Relaxed crystal structures

AgZn2BO4 (Pmn21), relaxed in r2SCAN:
{"group": "Pmn2_1", "cell": {"a": 6.601, "b": 5.029, "c": 5.056}, "sites": [["Ag", "2a", 0.5, 0.821, 0.99], ["Zn", "4b", 0.2504, 0.3055, 0.9808], ["B", "2a", 0, 0.7946, -0.0165], ["O", "4b", 0.1819, 0.6739, 0.8623], ["O", "2a", 0, 0.0897, 0.9408], ["O", "2a", 0.5, 0.2603, 0.7724]]}
